Relaxed structures from a DFT study of the 180° domain wall on (11-20) in wurtzite ZnO

They can include metastable forms and reference structures, such as a clean host or a free molecule. Learned potentials proposed many of the starting structures, and made any amorphous part.

The unit cell (ZnO), relaxed in r2SCAN+rVV10:
{"group": "P6_3mc", "cell": {"a": 3.29, "c": 5.081}, "sites": [["O", "2b", "1/3", "2/3", 0.4455], ["Zn", "2b", "1/3", "2/3", 0.0545]]}

The unit cell (ZnO), relaxed in LDA:
{"group": "P6_3mc", "cell": {"a": 3.251, "c": 5.042}, "sites": [["O", "2b", "1/3", "2/3", 0.4447], ["Zn", "2b", "1/3", "2/3", 0.0553]]}

The unit cell (ZnO), relaxed in HSE06:
{"group": "P6_3mc", "cell": {"a": 3.315, "c": 5.117}, "sites": [["O", "2b", "1/3", "2/3", 0.4452], ["Zn", "2b", "1/3", "2/3", 0.0548]]}

The unit cell (ZnO), relaxed in r2SCAN:
{"group": "P6_3mc", "cell": {"a": 3.3, "c": 5.1}, "sites": [["O", "2b", "1/3", "2/3", 0.4453], ["Zn", "2b", "1/3", "2/3", 0.0547]]}

The unit cell (ZnO), relaxed in PBEsol:
{"group": "P6_3mc", "cell": {"a": 3.294, "c": 5.104}, "sites": [["O", "2b", "1/3", "2/3", 0.4448], ["Zn", "2b", "1/3", "2/3", 0.0552]]}
